Relaxed structures from a DFT study of O3 adsorbed on Ir(111) precovered with 1.9 acac per nm²

They can include metastable forms and reference structures, such as a clean host or a free molecule. Learned potentials proposed many of the starting structures, and made any amorphous part.

A slab (C15H21Ir150O9), relaxed in rev-vdW-DF2 with the first 100 atoms held:
195
Lattice="13.643 0 0 -6.8215 11.8152 0 0 0 30" pbc="T T F"
Ir 1.364 0.788 6
Ir 4.093 0.788 6
Ir 6.821 0.788 6
Ir 9.55 0.788 6
Ir 12.279 0.788 6
Ir 0 3.151 6
Ir 2.729 3.151 6
Ir 5.457 3.151 6
Ir 8.186 3.151 6
Ir 10.914 3.151 6
Ir -1.364 5.514 6
Ir 1.364 5.514 6
Ir 4.093 5.514 6
Ir 6.822 5.514 6
Ir 9.55 5.514 6
Ir -2.729 7.877 6
Ir 0 7.877 6
Ir 2.729 7.877 6
Ir 5.457 7.877 6
Ir 8.186 7.877 6
Ir -4.093 10.24 6
Ir -1.364 10.24 6
Ir 1.364 10.24 6
Ir 4.093 10.24 6
Ir 6.822 10.24 6
Ir 0 0 8.228
Ir 2.729 0 8.228
Ir 5.457 0 8.228
Ir 8.186 0 8.228
Ir 10.914 0 8.228
Ir -1.364 2.363 8.228
Ir 1.364 2.363 8.228
Ir 4.093 2.363 8.228
Ir 6.822 2.363 8.228
Ir 9.55 2.363 8.228
Ir -2.729 4.726 8.228
Ir 0 4.726 8.228
Ir 2.729 4.726 8.228
Ir 5.457 4.726 8.228
Ir 8.186 4.726 8.228
Ir -4.093 7.089 8.228
Ir -1.364 7.089 8.228
Ir 1.364 7.089 8.228
Ir 4.093 7.089 8.228
Ir 6.821 7.089 8.228
Ir -5.457 9.452 8.228
Ir -2.729 9.452 8.228
Ir 0 9.452 8.228
Ir 2.729 9.452 8.228
Ir 5.457 9.452 8.228
Ir 0 1.575 10.456
Ir 2.729 1.575 10.456
Ir 5.457 1.575 10.456
Ir 8.186 1.575 10.456
Ir 10.914 1.575 10.456
Ir -1.364 3.938 10.456
Ir 1.364 3.938 10.456
Ir 4.093 3.938 10.456
Ir 6.822 3.938 10.456
Ir 9.55 3.938 10.456
Ir -2.729 6.301 10.456
Ir 0 6.301 10.456
Ir 2.729 6.301 10.456
Ir 5.457 6.301 10.456
Ir 8.186 6.301 10.456
Ir -4.093 8.665 10.456
Ir -1.364 8.665 10.456
Ir 1.364 8.665 10.456
Ir 4.093 8.665 10.456
Ir 6.821 8.665 10.456
Ir -5.457 11.027 10.456
Ir -2.729 11.027 10.456
Ir 0 11.027 10.456
Ir 2.729 11.027 10.456
Ir 5.457 11.027 10.456
Ir 1.364 0.788 12.684
Ir 4.093 0.788 12.684
Ir 6.821 0.788 12.684
Ir 9.55 0.788 12.684
Ir 12.279 0.788 12.684
Ir 0 3.151 12.684
Ir 2.729 3.151 12.684
Ir 5.457 3.151 12.684
Ir 8.186 3.151 12.684
Ir 10.914 3.151 12.684
Ir -1.364 5.514 12.684
Ir 1.364 5.514 12.684
Ir 4.093 5.514 12.684
Ir 6.822 5.514 12.684
Ir 9.55 5.514 12.684
Ir -2.729 7.877 12.684
Ir 0 7.877 12.684
Ir 2.729 7.877 12.684
Ir 5.457 7.877 12.684
Ir 8.186 7.877 12.684
Ir -4.093 10.24 12.684
Ir -1.364 10.24 12.684
Ir 1.364 10.24 12.684
Ir 4.093 10.24 12.684
Ir 6.822 10.24 12.684
Ir 2.737 0.004 14.886
Ir 5.449 0.005 14.94
Ir 8.178 0.004 14.902
Ir 1.379 2.353 14.916
Ir 6.809 2.356 14.913
Ir 9.539 2.374 14.924
Ir 12.268 2.373 14.883
Ir -2.725 4.732 14.905
Ir -0.01 4.736 14.902
Ir 2.731 4.722 14.911
Ir 5.44 4.719 14.909
Ir 8.202 4.714 14.912
Ir -4.08 7.084 14.9
Ir -1.361 7.084 14.913
Ir 1.358 7.075 14.93
Ir 4.088 7.075 14.903
Ir 6.815 7.076 14.89
Ir 5.444 9.433 14.906
Ir -5.452 9.451 14.897
Ir -2.722 9.474 14.913
Ir 0.011 9.459 14.891
Ir 2.745 9.455 14.932
Ir -6.818 11.814 14.894
Ir 4.072 11.806 14.917
Ir 4.086 2.356 14.97
Ir 1.353 8.644 17.047
Ir 10.927 1.549 17.053
Ir -0.03 1.571 17.064
Ir 2.673 1.593 17.145
Ir 5.46 1.564 17.119
Ir 8.173 1.584 17.132
Ir 1.313 3.923 17.056
Ir 4.105 3.947 17.13
Ir 9.525 3.922 17.132
Ir 6.829 3.983 17.055
Ir 0.004 6.286 17.138
Ir 2.721 6.286 17.138
Ir 8.179 6.311 17.068
Ir -4.101 8.648 17.064
Ir -1.357 8.676 17.061
Ir 4.133 8.679 17.113
Ir 6.86 8.671 17.059
Ir -5.469 11.021 17.081
Ir 2.755 11.005 17.13
Ir 5.484 11.041 17.061
Ir -1.393 3.915 17.183
Ir -2.735 6.331 17.166
Ir 5.472 6.32 17.191
Ir -2.723 10.976 17.15
Ir 0.036 11 17.169
O 2.617 1.298 19.111
O 10.099 3.713 19.068
C -2.269 4.242 19.131
C 4.713 6.925 19.131
O 4.545 8.288 19.052
O 2.178 10.802 19.054
O -3.025 11.076 19.122
C 0.916 11.349 19.129
C 7.902 1.081 19.181
O 5.607 1.756 19.196
O 3.845 3.968 19.206
C -2.426 5.794 19.207
C 3.287 6.294 19.191
O -0.127 6.479 19.254
O -4.313 11.697 19.396
H 8.824 1.326 19.732
C 6.745 1.769 19.743
H 2.626 6.977 19.749
C 3.259 4.949 19.75
H -3.342 6.015 19.778
C -1.275 6.477 19.788
H 12.185 2.489 20.088
H 6.629 7.075 20.105
H 0.115 9.611 20.091
C -1.472 3.577 20.242
C 0.109 10.7 20.238
H -0.933 11.052 20.247
H -0.434 3.935 20.262
H 5.851 5.477 20.29
C 5.67 6.56 20.255
H 7.616 3.31 20.896
H -2.092 8.063 20.928
C 6.875 2.504 21.039
H 1.545 5.085 20.994
C 2.57 4.686 21.052
C -1.427 7.196 21.092
H -1.951 3.787 21.217
H 5.243 6.893 21.22
H 0.583 10.921 21.214
H 5.911 2.924 21.347
H 2.55 3.611 21.272
H -0.458 7.553 21.463
H 7.277 1.84 21.82
H -1.917 6.552 21.838
H 3.078 5.236 21.862

A slab (C15H21Ir150O9), relaxed in rev-vdW-DF2 with the first 100 atoms held:
195
Lattice="13.643 0 0 -6.8215 11.8152 0 0 0 30" pbc="T T F"
Ir 1.364 0.788 6
Ir 4.093 0.788 6
Ir 6.821 0.788 6
Ir 9.55 0.788 6
Ir 12.279 0.788 6
Ir 0 3.151 6
Ir 2.729 3.151 6
Ir 5.457 3.151 6
Ir 8.186 3.151 6
Ir 10.914 3.151 6
Ir -1.364 5.514 6
Ir 1.364 5.514 6
Ir 4.093 5.514 6
Ir 6.822 5.514 6
Ir 9.55 5.514 6
Ir -2.729 7.877 6
Ir 0 7.877 6
Ir 2.729 7.877 6
Ir 5.457 7.877 6
Ir 8.186 7.877 6
Ir -4.093 10.24 6
Ir -1.364 10.24 6
Ir 1.364 10.24 6
Ir 4.093 10.24 6
Ir 6.822 10.24 6
Ir 0 0 8.228
Ir 2.729 0 8.228
Ir 5.457 0 8.228
Ir 8.186 0 8.228
Ir 10.914 0 8.228
Ir -1.364 2.363 8.228
Ir 1.364 2.363 8.228
Ir 4.093 2.363 8.228
Ir 6.822 2.363 8.228
Ir 9.55 2.363 8.228
Ir -2.729 4.726 8.228
Ir 0 4.726 8.228
Ir 2.729 4.726 8.228
Ir 5.457 4.726 8.228
Ir 8.186 4.726 8.228
Ir -4.093 7.089 8.228
Ir -1.364 7.089 8.228
Ir 1.364 7.089 8.228
Ir 4.093 7.089 8.228
Ir 6.821 7.089 8.228
Ir -5.457 9.452 8.228
Ir -2.729 9.452 8.228
Ir 0 9.452 8.228
Ir 2.729 9.452 8.228
Ir 5.457 9.452 8.228
Ir 0 1.575 10.456
Ir 2.729 1.575 10.456
Ir 5.457 1.575 10.456
Ir 8.186 1.575 10.456
Ir 10.914 1.575 10.456
Ir -1.364 3.938 10.456
Ir 1.364 3.938 10.456
Ir 4.093 3.938 10.456
Ir 6.822 3.938 10.456
Ir 9.55 3.938 10.456
Ir -2.729 6.301 10.456
Ir 0 6.301 10.456
Ir 2.729 6.301 10.456
Ir 5.457 6.301 10.456
Ir 8.186 6.301 10.456
Ir -4.093 8.665 10.456
Ir -1.364 8.665 10.456
Ir 1.364 8.665 10.456
Ir 4.093 8.665 10.456
Ir 6.821 8.665 10.456
Ir -5.457 11.027 10.456
Ir -2.729 11.027 10.456
Ir 0 11.027 10.456
Ir 2.729 11.027 10.456
Ir 5.457 11.027 10.456
Ir 1.364 0.788 12.684
Ir 4.093 0.788 12.684
Ir 6.821 0.788 12.684
Ir 9.55 0.788 12.684
Ir 12.279 0.788 12.684
Ir 0 3.151 12.684
Ir 2.729 3.151 12.684
Ir 5.457 3.151 12.684
Ir 8.186 3.151 12.684
Ir 10.914 3.151 12.684
Ir -1.364 5.514 12.684
Ir 1.364 5.514 12.684
Ir 4.093 5.514 12.684
Ir 6.822 5.514 12.684
Ir 9.55 5.514 12.684
Ir -2.729 7.877 12.684
Ir 0 7.877 12.684
Ir 2.729 7.877 12.684
Ir 5.457 7.877 12.684
Ir 8.186 7.877 12.684
Ir -4.093 10.24 12.684
Ir -1.364 10.24 12.684
Ir 1.364 10.24 12.684
Ir 4.093 10.24 12.684
Ir 6.822 10.24 12.684
Ir 8.183 0.011 14.896
Ir 1.388 2.361 14.925
Ir 6.809 2.353 14.914
Ir 9.537 2.357 14.896
Ir 12.268 2.37 14.869
Ir -2.721 4.732 14.906
Ir -0.004 4.728 14.903
Ir 2.717 4.71 14.94
Ir 5.433 4.717 14.915
Ir 8.181 4.723 14.88
Ir -4.082 7.088 14.909
Ir -1.363 7.081 14.9
Ir 1.364 7.072 14.922
Ir 4.081 7.072 14.903
Ir 6.809 7.083 14.889
Ir 5.442 9.434 14.906
Ir -5.455 9.471 14.918
Ir -2.715 9.482 14.928
Ir 0.016 9.455 14.885
Ir 2.744 9.453 14.939
Ir -6.801 11.803 14.896
Ir -4.06 11.798 14.917
Ir -1.368 11.811 14.948
Ir 4.076 11.806 14.918
Ir 4.087 2.352 14.978
Ir -0.085 1.573 17.018
Ir 5.465 1.575 17.119
Ir 10.91 1.598 17.064
Ir 1.34 3.905 17.098
Ir 4.116 3.947 17.127
Ir 9.546 3.938 17.068
Ir 6.854 3.977 17.064
Ir -2.769 6.3 17.125
Ir 2.722 6.292 17.146
Ir 8.168 6.298 17.065
Ir -4.12 8.632 17.057
Ir -1.329 8.642 17.051
Ir 1.356 8.633 17.052
Ir 4.129 8.675 17.119
Ir 6.846 8.668 17.062
Ir 2.761 11.016 17.125
Ir 5.467 11.032 17.057
Ir 2.668 1.554 17.154
Ir 8.189 1.617 17.167
Ir -1.362 3.919 17.187
Ir -0.029 6.326 17.164
Ir 5.471 6.32 17.19
Ir -5.499 11.049 17.182
Ir -2.68 10.967 17.188
Ir 0.088 11.01 17.15
O 2.29 1.072 19.027
O -2.667 10.772 18.959
O -5.247 11.668 19.047
O 0.835 3.788 19.053
C -0.461 4.261 19.13
C 4.726 6.918 19.134
O 4.532 8.277 19.058
O 2.241 10.852 19.058
C 0.95 11.335 19.125
C 7.875 1.08 19.202
O 5.563 1.693 19.196
O 3.887 3.938 19.201
C -0.364 5.823 19.205
C 3.303 6.253 19.198
O -2.673 6.461 19.226
H 8.771 1.327 19.794
C 6.677 1.68 19.785
C 3.362 4.917 19.796
H 0.529 6.079 19.796
C -1.552 6.433 19.802
H 2.659 6.928 19.785
H -1.199 2.475 20.081
H 6.655 7.103 20.073
H 0.257 9.552 20.072
C -1.219 3.561 20.247
C 5.706 6.577 20.246
C 0.185 10.638 20.233
H -0.879 10.918 20.239
H 11.377 3.893 20.295
H 5.906 5.497 20.29
H 7.366 3.174 21.118
C 6.724 2.276 21.157
H -0.725 3.768 21.215
C 2.919 4.682 21.207
H 5.294 6.916 21.215
C -1.484 7.01 21.181
H -0.771 7.851 21.178
H 0.649 10.875 21.209
H 2.888 3.607 21.42
H 1.924 5.121 21.365
H 5.718 2.558 21.49
H -2.468 7.372 21.502
H 7.191 1.58 21.869
H 3.613 5.189 21.898
H -1.096 6.263 21.891

A slab (C15H21Ir150O9), relaxed in rev-vdW-DF2 with the first 100 atoms held:
195
Lattice="13.643 0 0 -6.8215 11.8152 0 0 0 30" pbc="T T F"
Ir 1.364 0.788 6
Ir 4.093 0.788 6
Ir 6.821 0.788 6
Ir 9.55 0.788 6
Ir 12.279 0.788 6
Ir 0 3.151 6
Ir 2.729 3.151 6
Ir 5.457 3.151 6
Ir 8.186 3.151 6
Ir 10.914 3.151 6
Ir -1.364 5.514 6
Ir 1.364 5.514 6
Ir 4.093 5.514 6
Ir 6.822 5.514 6
Ir 9.55 5.514 6
Ir -2.729 7.877 6
Ir 0 7.877 6
Ir 2.729 7.877 6
Ir 5.457 7.877 6
Ir 8.186 7.877 6
Ir -4.093 10.24 6
Ir -1.364 10.24 6
Ir 1.364 10.24 6
Ir 4.093 10.24 6
Ir 6.822 10.24 6
Ir 0 0 8.228
Ir 2.729 0 8.228
Ir 5.457 0 8.228
Ir 8.186 0 8.228
Ir 10.914 0 8.228
Ir -1.364 2.363 8.228
Ir 1.364 2.363 8.228
Ir 4.093 2.363 8.228
Ir 6.822 2.363 8.228
Ir 9.55 2.363 8.228
Ir -2.729 4.726 8.228
Ir 0 4.726 8.228
Ir 2.729 4.726 8.228
Ir 5.457 4.726 8.228
Ir 8.186 4.726 8.228
Ir -4.093 7.089 8.228
Ir -1.364 7.089 8.228
Ir 1.364 7.089 8.228
Ir 4.093 7.089 8.228
Ir 6.821 7.089 8.228
Ir -5.457 9.452 8.228
Ir -2.729 9.452 8.228
Ir 0 9.452 8.228
Ir 2.729 9.452 8.228
Ir 5.457 9.452 8.228
Ir 0 1.575 10.456
Ir 2.729 1.575 10.456
Ir 5.457 1.575 10.456
Ir 8.186 1.575 10.456
Ir 10.914 1.575 10.456
Ir -1.364 3.938 10.456
Ir 1.364 3.938 10.456
Ir 4.093 3.938 10.456
Ir 6.822 3.938 10.456
Ir 9.55 3.938 10.456
Ir -2.729 6.301 10.456
Ir 0 6.301 10.456
Ir 2.729 6.301 10.456
Ir 5.457 6.301 10.456
Ir 8.186 6.301 10.456
Ir -4.093 8.665 10.456
Ir -1.364 8.665 10.456
Ir 1.364 8.665 10.456
Ir 4.093 8.665 10.456
Ir 6.821 8.665 10.456
Ir -5.457 11.027 10.456
Ir -2.729 11.027 10.456
Ir 0 11.027 10.456
Ir 2.729 11.027 10.456
Ir 5.457 11.027 10.456
Ir 1.364 0.788 12.684
Ir 4.093 0.788 12.684
Ir 6.821 0.788 12.684
Ir 9.55 0.788 12.684
Ir 12.279 0.788 12.684
Ir 0 3.151 12.684
Ir 2.729 3.151 12.684
Ir 5.457 3.151 12.684
Ir 8.186 3.151 12.684
Ir 10.914 3.151 12.684
Ir -1.364 5.514 12.684
Ir 1.364 5.514 12.684
Ir 4.093 5.514 12.684
Ir 6.822 5.514 12.684
Ir 9.55 5.514 12.684
Ir -2.729 7.877 12.684
Ir 0 7.877 12.684
Ir 2.729 7.877 12.684
Ir 5.457 7.877 12.684
Ir 8.186 7.877 12.684
Ir -4.093 10.24 12.684
Ir -1.364 10.24 12.684
Ir 1.364 10.24 12.684
Ir 4.093 10.24 12.684
Ir 6.822 10.24 12.684
Ir 8.189 0.007 14.894
Ir 1.383 2.343 14.903
Ir 4.089 2.34 14.944
Ir 6.811 2.351 14.901
Ir 9.54 2.371 14.916
Ir 12.267 2.368 14.872
Ir -2.726 4.728 14.901
Ir -0.013 4.73 14.908
Ir 2.726 4.717 14.88
Ir 5.459 4.733 14.914
Ir 8.205 4.717 14.913
Ir -4.088 7.091 14.9
Ir -1.368 7.083 14.899
Ir 1.348 7.08 14.901
Ir 4.098 7.085 14.898
Ir 6.815 7.09 14.915
Ir 5.459 9.44 14.91
Ir -2.728 9.48 14.925
Ir 0.007 9.458 14.894
Ir 2.74 9.461 14.915
Ir 8.178 9.459 14.939
Ir -4.062 11.799 14.919
Ir -1.367 11.81 14.947
Ir 4.096 11.794 14.947
Ir 6.829 11.79 14.931
Ir -0.062 1.639 17.033
Ir 10.916 1.575 17.046
Ir 6.821 3.945 17.048
Ir 2.716 6.269 17.047
Ir 1.362 8.627 17.045
Ir 5.441 1.588 17.124
Ir 8.169 1.587 17.125
Ir 1.36 3.934 17.069
Ir 9.524 3.927 17.134
Ir 4.068 3.953 17.065
Ir 0.018 6.285 17.142
Ir 5.468 6.269 17.14
Ir 8.186 6.311 17.071
Ir -4.118 8.618 17.071
Ir -1.342 8.639 17.053
Ir 4.073 8.608 17.122
Ir 2.742 10.988 17.11
Ir 5.49 11.047 17.134
Ir -5.455 11.079 17.144
Ir 2.678 1.603 17.171
Ir -1.398 3.925 17.183
Ir -2.729 6.334 17.161
Ir 6.816 8.67 17.202
Ir -2.677 10.974 17.18
Ir 0.078 11.003 17.152
O -2.68 10.652 18.941
O 2.305 1.07 19.038
O -5.215 11.659 19.024
O 10.104 3.717 19.073
C -2.268 4.253 19.135
C 5.996 9.274 19.145
O 5.768 10.628 19.073
O 2.236 10.861 19.056
C 0.951 11.368 19.129
C 7.901 1.101 19.178
O 5.598 1.78 19.215
C -2.429 5.802 19.204
O 5.206 6.282 19.244
C 4.593 8.599 19.182
O -0.134 6.5 19.257
H 8.824 1.364 19.721
C 6.745 1.791 19.747
H 3.896 9.272 19.706
H -3.349 6.024 19.768
C -1.285 6.501 19.782
C 4.578 7.257 19.752
H -1.428 2.507 20.085
H 7.905 9.478 20.135
H 0.221 9.61 20.108
C -1.457 3.595 20.239
C 0.172 10.7 20.243
H -0.885 11.003 20.241
H -0.424 3.97 20.262
H 7.167 7.854 20.304
C 6.961 8.933 20.271
H 7.64 3.35 20.849
H 2.73 7.121 20.76
H -2.082 8.143 20.845
C 6.9 2.549 21.026
C 3.801 6.994 21.002
C -1.457 7.256 21.062
H -1.939 3.796 21.215
H 6.515 9.251 21.232
H 0.635 10.953 21.216
H 5.946 2.984 21.343
H 3.969 5.973 21.363
H -0.491 7.591 21.457
H 7.316 1.901 21.812
H -1.997 6.653 21.806
H 4.045 7.734 21.779

A slab (C15H21Ir150O9), relaxed in rev-vdW-DF2 with the first 100 atoms held:
195
Lattice="13.643 0 0 -6.8215 11.8152 0 0 0 30" pbc="T T F"
Ir 1.364 0.788 6
Ir 4.093 0.788 6
Ir 6.821 0.788 6
Ir 9.55 0.788 6
Ir 12.279 0.788 6
Ir 0 3.151 6
Ir 2.729 3.151 6
Ir 5.457 3.151 6
Ir 8.186 3.151 6
Ir 10.914 3.151 6
Ir -1.364 5.514 6
Ir 1.364 5.514 6
Ir 4.093 5.514 6
Ir 6.822 5.514 6
Ir 9.55 5.514 6
Ir -2.729 7.877 6
Ir 0 7.877 6
Ir 2.729 7.877 6
Ir 5.457 7.877 6
Ir 8.186 7.877 6
Ir -4.093 10.24 6
Ir -1.364 10.24 6
Ir 1.364 10.24 6
Ir 4.093 10.24 6
Ir 6.822 10.24 6
Ir 0 0 8.228
Ir 2.729 0 8.228
Ir 5.457 0 8.228
Ir 8.186 0 8.228
Ir 10.914 0 8.228
Ir -1.364 2.363 8.228
Ir 1.364 2.363 8.228
Ir 4.093 2.363 8.228
Ir 6.822 2.363 8.228
Ir 9.55 2.363 8.228
Ir -2.729 4.726 8.228
Ir 0 4.726 8.228
Ir 2.729 4.726 8.228
Ir 5.457 4.726 8.228
Ir 8.186 4.726 8.228
Ir -4.093 7.089 8.228
Ir -1.364 7.089 8.228
Ir 1.364 7.089 8.228
Ir 4.093 7.089 8.228
Ir 6.821 7.089 8.228
Ir -5.457 9.452 8.228
Ir -2.729 9.452 8.228
Ir 0 9.452 8.228
Ir 2.729 9.452 8.228
Ir 5.457 9.452 8.228
Ir 0 1.575 10.456
Ir 2.729 1.575 10.456
Ir 5.457 1.575 10.456
Ir 8.186 1.575 10.456
Ir 10.914 1.575 10.456
Ir -1.364 3.938 10.456
Ir 1.364 3.938 10.456
Ir 4.093 3.938 10.456
Ir 6.822 3.938 10.456
Ir 9.55 3.938 10.456
Ir -2.729 6.301 10.456
Ir 0 6.301 10.456
Ir 2.729 6.301 10.456
Ir 5.457 6.301 10.456
Ir 8.186 6.301 10.456
Ir -4.093 8.665 10.456
Ir -1.364 8.665 10.456
Ir 1.364 8.665 10.456
Ir 4.093 8.665 10.456
Ir 6.821 8.665 10.456
Ir -5.457 11.027 10.456
Ir -2.729 11.027 10.456
Ir 0 11.027 10.456
Ir 2.729 11.027 10.456
Ir 5.457 11.027 10.456
Ir 1.364 0.788 12.684
Ir 4.093 0.788 12.684
Ir 6.821 0.788 12.684
Ir 9.55 0.788 12.684
Ir 12.279 0.788 12.684
Ir 0 3.151 12.684
Ir 2.729 3.151 12.684
Ir 5.457 3.151 12.684
Ir 8.186 3.151 12.684
Ir 10.914 3.151 12.684
Ir -1.364 5.514 12.684
Ir 1.364 5.514 12.684
Ir 4.093 5.514 12.684
Ir 6.822 5.514 12.684
Ir 9.55 5.514 12.684
Ir -2.729 7.877 12.684
Ir 0 7.877 12.684
Ir 2.729 7.877 12.684
Ir 5.457 7.877 12.684
Ir 8.186 7.877 12.684
Ir -4.093 10.24 12.684
Ir -1.364 10.24 12.684
Ir 1.364 10.24 12.684
Ir 4.093 10.24 12.684
Ir 6.822 10.24 12.684
Ir 8.188 0.012 14.897
Ir 1.385 2.34 14.897
Ir 4.09 2.339 14.943
Ir 6.811 2.352 14.901
Ir 9.541 2.376 14.931
Ir 12.266 2.368 14.883
Ir -2.723 4.724 14.902
Ir -0.012 4.722 14.901
Ir 2.725 4.72 14.875
Ir 5.456 4.737 14.91
Ir 8.2 4.72 14.9
Ir -4.088 7.091 14.884
Ir -1.363 7.08 14.904
Ir 1.347 7.083 14.902
Ir 4.095 7.091 14.893
Ir 6.81 7.098 14.916
Ir 5.455 9.447 14.91
Ir -2.726 9.478 14.931
Ir 0.004 9.46 14.901
Ir 2.735 9.466 14.92
Ir 8.175 9.461 14.941
Ir -4.06 11.795 14.919
Ir -1.369 11.808 14.949
Ir 4.09 11.802 14.949
Ir 6.826 11.793 14.931
Ir -0.056 1.631 17.03
Ir 6.81 3.946 17.042
Ir 2.711 6.274 17.042
Ir 5.441 1.59 17.123
Ir 8.172 1.596 17.136
Ir 10.918 1.601 17.06
Ir 1.38 3.934 17.052
Ir 4.07 3.959 17.061
Ir 9.508 3.963 17.13
Ir 0.002 6.314 17.137
Ir 5.459 6.277 17.137
Ir 8.166 6.326 17.056
Ir -4.112 8.611 17.071
Ir -1.361 8.617 17.073
Ir 1.359 8.633 17.051
Ir 4.069 8.614 17.122
Ir 2.738 10.995 17.115
Ir -5.455 11.078 17.146
Ir 5.485 11.06 17.133
Ir 2.68 1.604 17.168
Ir -1.356 3.931 17.159
Ir -2.754 6.301 17.182
Ir 6.806 8.682 17.205
Ir -2.677 10.973 17.187
Ir 0.075 11.011 17.152
O 2.292 1.081 19.038
O -2.686 10.72 18.951
O -5.222 11.665 19.025
O 9.633 4.557 19.073
C -2.899 5.379 19.136
C 5.989 9.289 19.146
O 5.758 10.643 19.075
O 2.221 10.857 19.058
C 0.936 11.367 19.133
C 7.896 1.099 19.19
O 5.598 1.792 19.215
C -1.653 4.448 19.205
O 0.12 6.065 19.248
O 5.199 6.29 19.241
C 4.588 8.608 19.181
H 8.816 1.345 19.744
C 6.749 1.815 19.74
H 3.89 9.279 19.707
H -1.93 3.543 19.768
C -0.453 5.062 19.765
C 4.583 7.268 19.756
H -3.966 6.987 20.097
H 7.9 9.489 20.136
H 0.179 9.612 20.115
C -3.047 6.404 20.249
C 0.154 10.704 20.248
H -2.196 7.099 20.274
H 7.154 7.869 20.311
C 6.954 8.949 20.272
H -0.897 11.025 20.253
H 7.633 3.448 20.735
H 0.52 3.486 20.786
H 2.763 7.191 20.825
C 6.921 2.637 20.976
C 0.145 4.499 21.016
C 3.835 7.016 21.027
H -3.12 5.881 21.221
H 6.51 9.271 21.233
H 0.625 10.95 21.218
H 5.965 3.067 21.296
H 0.977 5.119 21.368
H 3.98 5.985 21.371
H 7.374 2.041 21.783
H -0.618 4.389 21.801
H 4.136 7.735 21.805
